Relaxed structures: Im-3m Ta(100) on P63mc GaN(10-10)

3 cells of Ta(100) on 2 of GaN(10-10), with [001] along [1-210]; the film is strained by +4.9% and −3.4% in the plane and −0.6% along its normal. The learned potential PET-MAD placed the film on the substrate, for up to three pairs of terminations. DFT then relaxed up to 6 Å on each side of the interface, with the rest of the substrate held and the rest of the film rigid, and the same atoms of each slab alone.

The interface (Ga28N28Ta21), relaxed in r2SCAN+rVV10:
77
Lattice="3.1824 0 0 0 10.3655 0 0 0 43.2" pbc="T T F"
N 0.001 3.224 7.168
N 0.001 8.407 7.168
Ga 3.181 5.015 7.432
Ga 3.181 10.198 7.432
N 1.591 0.658 8.047
Ga 1.593 2.605 7.973
N 1.591 5.841 8.047
Ga 1.593 7.788 7.973
N 1.592 3.223 9.893
Ga 1.59 5.163 9.947
N 1.592 8.406 9.893
Ga 1.59 10.346 9.947
N 3.181 0.646 10.81
Ga 0.001 2.606 10.8
N 3.181 5.829 10.81
Ga 0.001 7.788 10.8
Ga 0 0 12.649
N 0 3.23 12.649
Ga 0 5.183 12.649
N 0 8.413 12.649
N 1.591 0.639 13.568
Ga 1.591 2.591 13.568
N 1.591 5.822 13.568
Ga 1.591 7.774 13.568
Ga 1.591 0 15.405
N 1.591 3.23 15.405
Ga 1.591 5.183 15.405
N 1.591 8.413 15.405
N 0 0.639 16.324
Ga 0 2.591 16.324
N 0 5.822 16.324
Ga 0 7.774 16.324
Ga 0 0 18.161
N 0 3.23 18.161
Ga 0 5.183 18.161
N 0 8.413 18.161
N 1.591 0.639 19.08
Ga 1.591 2.591 19.08
N 1.591 5.822 19.08
Ga 1.591 7.774 19.08
N 1.586 3.243 20.907
Ga 1.581 5.19 20.921
N 1.601 8.403 20.927
Ga 1.585 10.351 20.888
N 3.174 0.67 21.763
Ga 3.178 2.617 21.827
N 3.171 5.813 21.848
Ga 0.013 7.758 21.871
Ga 3.16 0.003 23.536
N 3.18 3.22 23.671
Ga 3.14 5.177 23.687
N 0.062 8.459 23.673
N 1.567 0.547 24.589
N 1.558 5.966 24.599
Ga 1.606 2.532 24.687
Ga 1.691 8.03 24.777
Ta 0.377 6.186 26.337
Ta 0.222 10.26 26.318
Ta 0.077 3.348 26.794
Ta 1.718 8.278 27.77
Ta 1.717 1.398 28.082
Ta 1.745 4.923 28.279
Ta 0.135 9.996 29.635
Ta 0.155 6.677 29.716
Ta 0.113 3.061 29.792
Ta 1.721 1.383 31.365
Ta 1.721 4.838 31.365
Ta 1.721 8.293 31.365
Ta 0.13 3.11 33.017
Ta 0.13 6.565 33.017
Ta 0.13 10.021 33.017
Ta 1.719 1.381 34.684
Ta 1.719 4.836 34.684
Ta 1.719 8.291 34.684
Ta 0.125 3.109 36.117
Ta 0.125 6.564 36.117
Ta 0.125 10.02 36.117

The strained slab of Im-3m Ta(100) alone (Ta21), relaxed in r2SCAN+rVV10:
21
Lattice="3.1824 0 0 0 10.3655 0 0 0 23.04" pbc="T T F"
Ta 0.092 3.208 6.799
Ta 0.092 6.665 6.798
Ta 0.092 10.115 6.799
Ta 1.685 1.479 8.219
Ta 1.685 4.935 8.219
Ta 1.685 8.39 8.222
Ta 0.095 3.207 9.88
Ta 0.095 6.661 9.881
Ta 0.095 10.118 9.881
Ta 1.687 1.48 11.519
Ta 1.687 4.935 11.519
Ta 1.687 8.39 11.519
Ta 0.097 3.207 13.172
Ta 0.097 6.662 13.172
Ta 0.097 10.117 13.172
Ta 1.685 1.478 14.838
Ta 1.685 4.933 14.838
Ta 1.685 8.388 14.838
Ta 0.092 3.206 16.271
Ta 0.092 6.661 16.271
Ta 0.092 10.117 16.271
